Relaxed structures from a DFT study of Sc on Ir's site at the 1/2⟨110⟩ edge dislocation in Ir (Fm-3m)

They can include metastable forms and reference structures, such as a clean host or a free molecule. Learned potentials proposed many of the starting structures, and made any amorphous part.

The defect in the dipole's cell (Ir743Sc), relaxed in PBEsol with the first 502 atoms held:
744
Lattice="42.242 0 0 0.0701 26.5451 2.3458 0 0 9.383" pbc="T T T"
Ir 19.674 1.133 0.743
Ir 2.668 1.22 0.73
Ir 16.853 1.278 0.72
Ir 5.489 1.352 0.706
Ir 8.315 1.439 0.677
Ir 11.181 1.449 0.669
Ir 14.026 1.4 0.69
Ir 28.224 7.383 0.734
Ir 25.526 7.457 0.736
Ir 22.84 7.565 0.741
Ir 41.702 7.654 0.747
Ir 30.897 0.72 0.81
Ir 33.708 0.748 0.805
Ir 28.086 0.762 0.802
Ir 36.507 0.834 0.788
Ir 25.286 0.861 0.784
Ir 22.484 0.992 0.763
Ir 39.303 0.955 0.769
Ir 42.103 1.085 0.75
Ir 20.177 7.7 0.76
Ir 2.107 7.796 0.775
Ir 17.555 7.863 0.803
Ir 4.707 7.96 0.83
Ir 7.276 8.044 0.896
Ir 9.841 8.022 0.949
Ir 12.414 8.031 0.931
Ir 14.977 8.009 0.867
Ir 6.8 3.602 1.431
Ir 9.733 3.622 1.377
Ir 12.665 3.618 1.392
Ir 26.747 3.003 1.547
Ir 23.969 3.109 1.533
Ir 37.836 3.08 1.538
Ir 21.181 3.238 1.515
Ir 40.616 3.198 1.523
Ir 1.162 3.329 1.503
Ir 18.383 3.382 1.49
Ir 3.962 3.468 1.474
Ir 15.565 3.534 1.456
Ir 24.257 9.728 1.515
Ir 21.604 9.854 1.529
Ir 21.813 16.566 1.547
Ir 29.52 2.937 1.554
Ir 32.292 2.931 1.555
Ir 35.063 2.984 1.55
Ir 18.97 10.005 1.554
Ir 3.313 10.1 1.57
Ir 5.931 10.223 1.606
Ir 13.737 10.248 1.623
Ir 16.351 10.158 1.589
Ir 8.541 10.271 1.633
Ir 11.137 10.272 1.638
Ir 19.172 16.71 1.567
Ir 16.514 16.827 1.579
Ir 5.818 16.881 1.584
Ir 8.494 16.936 1.588
Ir 11.169 16.945 1.59
Ir 13.844 16.908 1.586
Ir 8.284 5.759 2.011
Ir 11.192 5.761 1.983
Ir 14.15 5.728 2.069
Ir 17.116 5.632 2.23
Ir 5.264 5.703 2.182
Ir 30.916 5.138 2.314
Ir 25.435 5.249 2.306
Ir 28.178 5.171 2.312
Ir 33.652 5.159 2.313
Ir 36.393 5.227 2.308
Ir 39.138 5.327 2.3
Ir 22.684 5.359 2.296
Ir 41.892 5.447 2.288
Ir 19.923 5.49 2.277
Ir 2.424 5.579 2.26
Ir 22.99 12.017 2.301
Ir 20.355 12.164 2.323
Ir 23.235 18.714 2.306
Ir 20.597 18.867 2.339
Ir 21.048 25.434 2.341
Ir 40.864 25.39 2.347
Ir 1.424 25.523 2.329
Ir 4.221 25.648 2.309
Ir 18.241 25.573 2.321
Ir 7.017 25.749 2.291
Ir 15.44 25.696 2.301
Ir 9.823 25.798 2.282
Ir 12.638 25.779 2.285
Ir 17.726 12.317 2.352
Ir 4.569 12.395 2.368
Ir 15.094 12.433 2.383
Ir 7.204 12.476 2.398
Ir 9.835 12.503 2.415
Ir 12.462 12.49 2.409
Ir 17.926 18.993 2.353
Ir 4.428 19.056 2.357
Ir 7.128 19.131 2.358
Ir 15.235 19.091 2.356
Ir 9.832 19.166 2.358
Ir 12.534 19.152 2.358
Ir 26.69 25.154 2.39
Ir 23.864 25.29 2.364
Ir 6.901 1.404 3.036
Ir 12.611 1.437 3.022
Ir 9.741 1.451 3.015
Ir 26.686 0.806 3.139
Ir 35.109 0.785 3.143
Ir 23.885 0.924 3.119
Ir 37.904 0.892 3.124
Ir 40.702 1.019 3.105
Ir 21.08 1.062 3.099
Ir 1.263 1.153 3.086
Ir 18.266 1.205 3.077
Ir 4.078 1.289 3.065
Ir 15.44 1.345 3.052
Ir 26.874 7.415 3.08
Ir 24.181 7.507 3.083
Ir 21.505 7.63 3.094
Ir 0.788 7.722 3.104
Ir 18.86 7.777 3.123
Ir 3.413 7.877 3.145
Ir 21.742 14.33 3.109
Ir 19.109 14.479 3.132
Ir 16.465 14.604 3.149
Ir 19.435 21.139 3.143
Ir 2.979 21.211 3.135
Ir 5.723 21.307 3.128
Ir 13.938 21.339 3.125
Ir 16.682 21.254 3.132
Ir 8.463 21.368 3.123
Ir 11.2 21.38 3.123
Ir 29.49 0.733 3.153
Ir 32.305 0.725 3.155
Ir 16.264 7.949 3.179
Ir 5.994 8.019 3.209
Ir 13.695 8.034 3.247
Ir 5.849 14.661 3.157
Ir 8.505 14.715 3.168
Ir 11.159 14.723 3.171
Ir 13.813 14.687 3.163
Ir 25.017 20.865 3.222
Ir 22.2 21.005 3.166
Ir 8.557 8.041 3.273
Ir 11.129 8.018 3.297
Ir 8.262 3.624 3.741
Ir 11.193 3.619 3.722
Ir 19.783 3.308 3.849
Ir 2.56 3.398 3.836
Ir 5.374 3.54 3.803
Ir 16.979 3.456 3.82
Ir 14.134 3.597 3.773
Ir 30.906 2.926 3.9
Ir 28.134 2.964 3.897
Ir 33.677 2.951 3.899
Ir 36.449 3.028 3.89
Ir 25.36 3.052 3.886
Ir 39.225 3.137 3.877
Ir 22.576 3.172 3.871
Ir 42.009 3.262 3.859
Ir 25.59 9.676 3.856
Ir 22.928 9.787 3.867
Ir 20.285 9.927 3.886
Ir 2.001 10.024 3.9
Ir 17.659 10.085 3.916
Ir 4.623 10.17 3.934
Ir 23.126 16.487 3.878
Ir 20.495 16.641 3.904
Ir 4.482 16.838 3.927
Ir 17.845 16.773 3.92
Ir 7.156 16.914 3.933
Ir 9.832 16.946 3.935
Ir 12.507 16.933 3.934
Ir 15.18 16.873 3.929
Ir 1.507 23.342 3.911
Ir 20.944 23.258 3.926
Ir 18.154 23.39 3.906
Ir 4.286 23.459 3.897
Ir 7.058 23.548 3.886
Ir 15.374 23.501 3.892
Ir 9.83 23.593 3.882
Ir 12.601 23.575 3.884
Ir 15.043 10.213 3.953
Ir 7.238 10.257 3.968
Ir 9.84 10.274 3.984
Ir 12.435 10.265 3.979
Ir 23.743 23.113 3.952
Ir 9.744 5.763 4.33
Ir 6.777 5.737 4.43
Ir 12.648 5.752 4.35
Ir 15.676 5.691 4.517
Ir 24.061 5.301 4.647
Ir 37.765 5.274 4.65
Ir 21.305 5.423 4.634
Ir 40.514 5.385 4.641
Ir 1.031 5.513 4.623
Ir 3.833 5.646 4.58
Ir 18.526 5.561 4.604
Ir 24.311 11.953 4.638
Ir 5.619 25.703 4.646
Ir 14.04 25.745 4.637
Ir 8.418 25.781 4.63
Ir 11.232 25.798 4.628
Ir 29.547 5.148 4.66
Ir 32.284 5.142 4.66
Ir 26.807 5.205 4.655
Ir 35.022 5.188 4.657
Ir 21.671 12.089 4.657
Ir 19.04 12.241 4.683
Ir 3.253 12.332 4.699
Ir 5.886 12.443 4.729
Ir 16.41 12.382 4.713
Ir 13.778 12.468 4.744
Ir 21.922 18.794 4.672
Ir 19.265 18.933 4.693
Ir 16.582 19.046 4.701
Ir 5.777 19.098 4.703
Ir 13.885 19.127 4.703
Ir 8.48 19.154 4.704
Ir 11.183 19.165 4.704
Ir 25.277 25.217 4.721
Ir 22.454 25.363 4.698
Ir 19.644 25.504 4.677
Ir 42.266 25.457 4.684
Ir 2.823 25.587 4.665
Ir 16.84 25.638 4.656
Ir 8.52 12.495 4.755
Ir 11.148 12.501 4.761
Ir 28.104 25.104 4.752
Ir 19.675 1.132 5.434
Ir 42.103 1.085 5.442
Ir 2.668 1.22 5.422
Ir 16.853 1.279 5.411
Ir 5.489 1.353 5.398
Ir 8.315 1.439 5.369
Ir 11.181 1.449 5.36
Ir 14.027 1.4 5.381
Ir 28.224 7.383 5.425
Ir 25.526 7.457 5.427
Ir 22.84 7.565 5.433
Ir 41.702 7.653 5.439
Ir 23.057 14.252 5.441
Ir 30.897 0.719 5.501
Ir 33.708 0.748 5.496
Ir 28.086 0.762 5.494
Ir 36.507 0.834 5.479
Ir 25.286 0.861 5.475
Ir 22.484 0.992 5.455
Ir 39.303 0.955 5.46
Ir 20.177 7.7 5.451
Ir 2.107 7.796 5.467
Ir 17.555 7.863 5.494
Ir 4.706 7.96 5.521
Ir 20.427 14.406 5.467
Ir 17.789 14.546 5.487
Ir 4.521 14.617 5.497
Ir 7.177 14.694 5.509
Ir 9.832 14.725 5.517
Ir 12.485 14.711 5.514
Ir 15.139 14.652 5.502
Ir 23.603 20.935 5.532
Ir 20.814 21.075 5.497
Ir 18.057 21.2 5.483
Ir 4.352 21.263 5.477
Ir 7.094 21.343 5.471
Ir 15.309 21.3 5.474
Ir 9.832 21.38 5.468
Ir 12.568 21.366 5.469
Ir 7.276 8.044 5.588
Ir 9.841 8.022 5.641
Ir 12.414 8.031 5.622
Ir 14.977 8.009 5.559
Ir 15.564 3.534 6.148
Ir 6.8 3.602 6.122
Ir 9.733 3.622 6.068
Ir 12.665 3.618 6.084
Ir 29.52 2.937 6.245
Ir 32.292 2.931 6.246
Ir 26.747 3.003 6.238
Ir 35.063 2.984 6.241
Ir 23.969 3.109 6.225
Ir 37.836 3.08 6.229
Ir 21.181 3.238 6.207
Ir 40.616 3.198 6.214
Ir 1.162 3.329 6.194
Ir 18.384 3.381 6.181
Ir 3.962 3.468 6.166
Ir 24.257 9.728 6.206
Ir 21.604 9.854 6.221
Ir 18.97 10.005 6.245
Ir 21.813 16.566 6.238
Ir 2.897 23.403 6.249
Ir 16.763 23.449 6.244
Ir 5.673 23.508 6.236
Ir 13.988 23.544 6.232
Ir 8.444 23.577 6.229
Ir 11.215 23.592 6.228
Ir 3.313 10.1 6.262
Ir 5.931 10.223 6.298
Ir 13.737 10.248 6.314
Ir 16.351 10.158 6.28
Ir 8.541 10.271 6.324
Ir 11.137 10.272 6.33
Ir 19.172 16.71 6.259
Ir 16.514 16.827 6.271
Ir 5.818 16.881 6.276
Ir 8.494 16.936 6.28
Ir 11.169 16.945 6.281
Ir 13.844 16.908 6.277
Ir 25.15 23.037 6.315
Ir 22.343 23.187 6.283
Ir 19.548 23.326 6.261
Ir 8.284 5.759 6.702
Ir 11.192 5.761 6.675
Ir 14.15 5.728 6.76
Ir 17.116 5.632 6.922
Ir 5.264 5.703 6.873
Ir 30.916 5.138 7.006
Ir 25.435 5.249 6.998
Ir 28.178 5.17 7.004
Ir 33.652 5.159 7.005
Ir 36.393 5.227 7
Ir 39.138 5.327 6.992
Ir 22.684 5.359 6.987
Ir 41.892 5.447 6.98
Ir 19.923 5.49 6.968
Ir 2.424 5.579 6.952
Ir 22.99 12.017 6.993
Ir 20.355 12.164 7.015
Ir 17.726 12.317 7.043
Ir 23.235 18.714 6.997
Ir 20.597 18.867 7.031
Ir 17.926 18.993 7.044
Ir 4.428 19.056 7.048
Ir 7.128 19.131 7.049
Ir 15.235 19.091 7.048
Ir 9.832 19.166 7.05
Ir 12.534 19.152 7.049
Ir 21.048 25.434 7.033
Ir 40.864 25.39 7.039
Ir 1.424 25.523 7.02
Ir 4.221 25.648 7.001
Ir 18.241 25.573 7.013
Ir 7.017 25.749 6.983
Ir 15.441 25.696 6.992
Ir 9.823 25.798 6.973
Ir 12.638 25.779 6.977
Ir 4.569 12.395 7.059
Ir 15.094 12.433 7.075
Ir 7.204 12.476 7.089
Ir 9.835 12.503 7.106
Ir 12.462 12.49 7.101
Ir 26.691 25.154 7.082
Ir 23.864 25.29 7.055
Ir 15.44 1.345 7.743
Ir 6.901 1.405 7.728
Ir 12.611 1.437 7.714
Ir 9.741 1.451 7.706
Ir 29.49 0.733 7.845
Ir 32.305 0.726 7.846
Ir 26.686 0.806 7.831
Ir 35.109 0.785 7.834
Ir 23.885 0.924 7.811
Ir 37.904 0.892 7.816
Ir 40.702 1.019 7.797
Ir 21.08 1.062 7.791
Ir 1.264 1.153 7.778
Ir 18.266 1.205 7.769
Ir 4.078 1.289 7.756
Ir 26.874 7.415 7.772
Ir 24.181 7.507 7.775
Ir 21.505 7.63 7.786
Ir 0.788 7.722 7.796
Ir 18.86 7.777 7.815
Ir 3.413 7.877 7.837
Ir 21.742 14.33 7.801
Ir 19.109 14.479 7.824
Ir 16.465 14.604 7.841
Ir 5.849 14.661 7.849
Ir 19.435 21.139 7.835
Ir 2.979 21.211 7.827
Ir 5.723 21.307 7.819
Ir 13.938 21.339 7.817
Ir 16.682 21.254 7.824
Ir 8.463 21.368 7.815
Ir 11.2 21.38 7.814
Ir 16.264 7.949 7.87
Ir 5.994 8.019 7.9
Ir 13.695 8.034 7.938
Ir 8.505 14.715 7.86
Ir 11.159 14.723 7.863
Ir 13.813 14.687 7.855
Ir 25.017 20.865 7.913
Ir 22.2 21.005 7.857
Ir 8.558 8.041 7.964
Ir 11.129 8.018 7.988
Ir 8.262 3.625 8.433
Ir 11.194 3.619 8.413
Ir 19.783 3.308 8.541
Ir 2.56 3.398 8.527
Ir 5.374 3.54 8.494
Ir 16.979 3.456 8.511
Ir 14.134 3.597 8.465
Ir 25.59 9.676 8.547
Ir 30.906 2.926 8.592
Ir 28.134 2.964 8.589
Ir 33.677 2.951 8.591
Ir 36.449 3.028 8.582
Ir 25.359 3.052 8.578
Ir 39.225 3.137 8.568
Ir 22.576 3.172 8.562
Ir 42.009 3.262 8.551
Ir 22.928 9.787 8.558
Ir 20.285 9.927 8.577
Ir 2.001 10.024 8.591
Ir 17.659 10.085 8.608
Ir 4.623 10.17 8.625
Ir 15.043 10.213 8.644
Ir 23.126 16.487 8.569
Ir 20.495 16.641 8.596
Ir 4.482 16.838 8.619
Ir 17.845 16.773 8.612
Ir 7.156 16.914 8.624
Ir 9.832 16.946 8.627
Ir 12.507 16.933 8.625
Ir 15.18 16.873 8.62
Ir 23.743 23.113 8.644
Ir 1.507 23.342 8.603
Ir 20.944 23.258 8.617
Ir 18.154 23.39 8.598
Ir 4.286 23.459 8.588
Ir 7.058 23.548 8.577
Ir 15.374 23.501 8.583
Ir 9.83 23.593 8.574
Ir 12.601 23.575 8.575
Ir 7.238 10.257 8.659
Ir 9.84 10.274 8.675
Ir 12.435 10.265 8.671
Ir 9.744 5.764 9.022
Ir 12.648 5.752 9.041
Ir 6.776 5.737 9.122
Ir 15.676 5.691 9.209
Ir 26.807 5.205 9.347
Ir 35.022 5.188 9.348
Ir 24.061 5.301 9.339
Ir 37.765 5.274 9.342
Ir 21.305 5.423 9.326
Ir 40.515 5.385 9.332
Ir 1.031 5.513 9.315
Ir 3.833 5.646 9.271
Ir 18.526 5.561 9.295
Ir 24.311 11.953 9.33
Ir 21.671 12.089 9.349
Ir 16.84 25.638 9.348
Ir 5.619 25.703 9.337
Ir 14.04 25.745 9.329
Ir 8.418 25.781 9.322
Ir 11.232 25.798 9.319
Ir 29.547 5.148 9.351
Ir 32.284 5.142 9.352
Ir 19.04 12.241 9.374
Ir 3.253 12.332 9.39
Ir 5.886 12.443 9.421
Ir 16.41 12.382 9.404
Ir 8.52 12.495 9.446
Ir 13.777 12.468 9.436
Ir 21.922 18.794 9.363
Ir 19.265 18.933 9.385
Ir 16.582 19.046 9.392
Ir 5.777 19.098 9.395
Ir 13.885 19.127 9.395
Ir 8.48 19.154 9.395
Ir 11.183 19.165 9.395
Ir 28.104 25.105 9.444
Ir 25.277 25.217 9.413
Ir 22.454 25.363 9.389
Ir 19.644 25.504 9.369
Ir 42.266 25.457 9.375
Ir 2.823 25.587 9.356
Ir 11.148 12.501 9.452
Ir 23.057 14.252 10.132
Ir 20.427 14.406 10.159
Ir 17.789 14.546 10.179
Ir 4.521 14.617 10.188
Ir 7.177 14.694 10.201
Ir 9.832 14.725 10.209
Ir 12.485 14.711 10.206
Ir 15.139 14.652 10.194
Ir 23.603 20.935 10.224
Ir 20.814 21.075 10.189
Ir 18.057 21.2 10.175
Ir 4.352 21.263 10.168
Ir 7.094 21.343 10.162
Ir 15.309 21.3 10.166
Ir 9.832 21.38 10.16
Ir 12.568 21.366 10.161
Ir 2.897 23.403 10.941
Ir 16.763 23.449 10.936
Ir 5.673 23.508 10.928
Ir 13.988 23.544 10.924
Ir 8.444 23.577 10.92
Ir 11.215 23.592 10.92
Ir 25.15 23.037 11.006
Ir 22.343 23.187 10.975
Ir 19.548 23.326 10.952
Ir 30.926 7.352 0.733
Ir 33.63 7.372 0.733
Ir 36.332 7.434 0.734
Ir 39.026 7.53 0.736
Ir 32.246 16.25 1.449
Ir 26.924 9.634 1.507
Ir 29.598 9.582 1.503
Ir 32.273 9.572 1.503
Ir 34.949 9.619 1.505
Ir 37.622 9.693 1.512
Ir 40.284 9.812 1.522
Ir 0.686 9.95 1.541
Ir 27.056 16.293 1.477
Ir 29.64 16.253 1.453
Sc 34.856 16.294 1.466
Ir 24.438 16.408 1.514
Ir 37.479 16.374 1.508
Ir 40.116 16.521 1.541
Ir 0.489 16.662 1.563
Ir 3.147 16.787 1.577
Ir 30.951 18.504 2.135
Ir 25.822 18.546 2.246
Ir 28.385 18.488 2.181
Ir 33.516 18.501 2.186
Ir 36.101 18.543 2.235
Ir 28.289 11.823 2.271
Ir 30.944 11.798 2.264
Ir 33.597 11.812 2.27
Ir 25.635 11.898 2.285
Ir 36.252 11.873 2.282
Ir 38.902 11.979 2.295
Ir 41.545 12.114 2.314
Ir 1.937 12.26 2.338
Ir 38.691 18.663 2.297
Ir 41.319 18.824 2.338
Ir 1.741 18.95 2.352
Ir 29.521 25.078 2.418
Ir 32.391 25.075 2.422
Ir 35.229 25.133 2.396
Ir 38.052 25.253 2.368
Ir 29.637 14.028 3.021
Ir 32.271 14.031 3.016
Ir 27.004 14.072 3.047
Ir 29.575 7.362 3.079
Ir 32.277 7.356 3.079
Ir 34.981 7.398 3.078
Ir 37.68 7.478 3.08
Ir 40.367 7.589 3.086
Ir 34.896 14.04 3.053
Ir 24.372 14.179 3.079
Ir 37.523 14.151 3.066
Ir 40.161 14.284 3.098
Ir 0.555 14.428 3.124
Ir 3.197 14.56 3.143
Ir 0.227 21.095 3.147
Ir 36.885 20.858 3.248
Ir 39.698 20.964 3.173
Ir 28.019 20.783 3.397
Ir 33.874 20.784 3.417
Ir 30.952 20.759 3.454
Ir 28.261 9.602 3.85
Ir 30.936 9.574 3.847
Ir 33.61 9.587 3.848
Ir 25.743 16.341 3.841
Ir 28.353 16.266 3.811
Ir 30.956 16.251 3.797
Ir 33.553 16.258 3.81
Ir 36.169 16.316 3.845
Ir 36.287 9.647 3.853
Ir 38.954 9.751 3.861
Ir 41.608 9.878 3.876
Ir 38.783 16.445 3.873
Ir 41.419 16.594 3.902
Ir 1.821 16.728 3.917
Ir 40.963 23.214 3.931
Ir 35.337 22.943 4
Ir 26.57 22.961 3.988
Ir 38.16 23.075 3.959
Ir 29.488 22.902 4.053
Ir 32.406 22.903 4.056
Ir 29.67 18.495 4.496
Ir 32.242 18.492 4.495
Ir 34.812 18.479 4.535
Ir 29.616 11.804 4.612
Ir 32.271 11.8 4.611
Ir 34.925 11.814 4.636
Ir 26.962 11.855 4.623
Ir 37.578 11.922 4.633
Ir 40.226 12.042 4.649
Ir 27.107 18.5 4.558
Ir 24.534 18.626 4.624
Ir 37.388 18.592 4.608
Ir 0.62 12.187 4.671
Ir 39.994 18.748 4.665
Ir 0.405 18.889 4.692
Ir 3.083 19.007 4.701
Ir 36.642 25.188 4.727
Ir 39.46 25.322 4.703
Ir 30.955 25.072 4.771
Ir 33.817 25.091 4.756
Ir 30.926 7.353 5.424
Ir 33.629 7.371 5.425
Ir 36.332 7.433 5.426
Ir 39.026 7.532 5.428
Ir 28.32 14.043 5.378
Ir 30.951 14.019 5.364
Ir 33.58 14.031 5.378
Ir 25.687 14.118 5.409
Ir 36.213 14.094 5.404
Ir 38.847 14.208 5.43
Ir 41.48 14.355 5.458
Ir 1.875 14.497 5.48
Ir 38.3 20.898 5.545
Ir 41.089 21.03 5.501
Ir 1.604 21.156 5.486
Ir 26.487 20.816 5.644
Ir 35.384 20.791 5.673
Ir 29.502 20.763 5.791
Ir 32.393 20.761 5.786
Ir 32.235 16.249 6.143
Ir 29.65 16.253 6.145
Ir 26.924 9.633 6.198
Ir 29.597 9.581 6.193
Ir 32.272 9.575 6.192
Ir 34.949 9.616 6.195
Ir 37.622 9.697 6.202
Ir 40.284 9.811 6.213
Ir 0.686 9.949 6.232
Ir 27.048 16.294 6.169
Ir 34.858 16.275 6.163
Ir 24.435 16.409 6.206
Ir 37.494 16.373 6.196
Ir 40.106 16.521 6.233
Ir 0.497 16.664 6.255
Ir 3.151 16.787 6.268
Ir 36.755 23.002 6.323
Ir 39.566 23.146 6.29
Ir 0.115 23.28 6.267
Ir 28.012 22.911 6.368
Ir 30.948 22.904 6.408
Ir 33.883 22.902 6.377
Ir 30.959 18.505 6.83
Ir 25.824 18.548 6.937
Ir 28.39 18.486 6.872
Ir 33.533 18.48 6.861
Ir 36.104 18.51 6.92
Ir 28.288 11.823 6.962
Ir 30.942 11.796 6.954
Ir 33.596 11.811 6.968
Ir 25.635 11.897 6.976
Ir 36.254 11.873 6.977
Ir 38.906 11.978 6.984
Ir 41.546 12.113 7.005
Ir 1.937 12.26 7.03
Ir 38.685 18.67 6.99
Ir 41.317 18.821 7.028
Ir 1.741 18.95 7.043
Ir 29.521 25.078 7.109
Ir 32.394 25.074 7.111
Ir 35.229 25.132 7.088
Ir 38.051 25.253 7.06
Ir 29.636 14.026 7.716
Ir 32.264 14.019 7.717
Ir 27.003 14.073 7.738
Ir 34.897 14.062 7.741
Ir 29.576 7.364 7.771
Ir 32.277 7.355 7.77
Ir 34.981 7.399 7.769
Ir 37.681 7.479 7.771
Ir 40.366 7.591 7.778
Ir 37.533 14.14 7.766
Ir 24.372 14.179 7.77
Ir 40.163 14.282 7.793
Ir 0.556 14.428 7.816
Ir 3.197 14.561 7.834
Ir 0.226 21.094 7.838
Ir 36.871 20.827 7.931
Ir 39.701 20.963 7.865
Ir 28.018 20.783 8.088
Ir 30.955 20.758 8.148
Ir 33.841 20.784 8.096
Ir 28.26 9.601 8.541
Ir 30.936 9.575 8.539
Ir 33.612 9.585 8.54
Ir 36.285 9.646 8.545
Ir 30.957 16.247 8.484
Ir 25.743 16.341 8.532
Ir 28.352 16.265 8.496
Ir 33.55 16.258 8.485
Ir 36.169 16.313 8.516
Ir 38.953 9.754 8.554
Ir 41.608 9.878 8.567
Ir 38.785 16.44 8.559
Ir 41.419 16.593 8.587
Ir 1.821 16.728 8.608
Ir 40.962 23.213 8.623
Ir 29.488 22.901 8.745
Ir 32.404 22.911 8.746
Ir 35.334 22.935 8.688
Ir 26.569 22.961 8.68
Ir 38.164 23.072 8.65
Ir 27.109 18.5 9.247
Ir 29.674 18.489 9.191
Ir 32.258 18.484 9.194
Ir 34.824 18.506 9.222
Ir 29.613 11.803 9.304
Ir 32.26 11.777 9.299
Ir 34.924 11.836 9.313
Ir 26.96 11.854 9.314
Ir 37.588 11.9 9.32
Ir 40.228 12.044 9.341
Ir 24.535 18.626 9.316
Ir 37.387 18.571 9.313
Ir 0.622 12.185 9.362
Ir 39.996 18.747 9.359
Ir 0.405 18.889 9.383
Ir 3.083 19.007 9.393
Ir 33.815 25.093 9.448
Ir 36.64 25.187 9.416
Ir 39.459 25.322 9.395
Ir 30.956 25.073 9.462
Ir 28.319 14.04 10.068
Ir 30.95 14.017 10.057
Ir 33.577 14.026 10.065
Ir 25.687 14.119 10.101
Ir 36.217 14.078 10.092
Ir 38.846 14.21 10.124
Ir 41.481 14.353 10.149
Ir 1.876 14.498 10.172
Ir 38.291 20.892 10.235
Ir 41.089 21.029 10.194
Ir 1.603 21.155 10.178
Ir 26.486 20.815 10.335
Ir 35.361 20.797 10.373
Ir 29.503 20.763 10.479
Ir 32.393 20.761 10.48
Ir 36.755 23.004 11.008
Ir 39.565 23.144 10.98
Ir 0.115 23.28 10.958
Ir 28.012 22.91 11.058
Ir 30.952 22.903 11.1
Ir 33.879 22.907 11.069
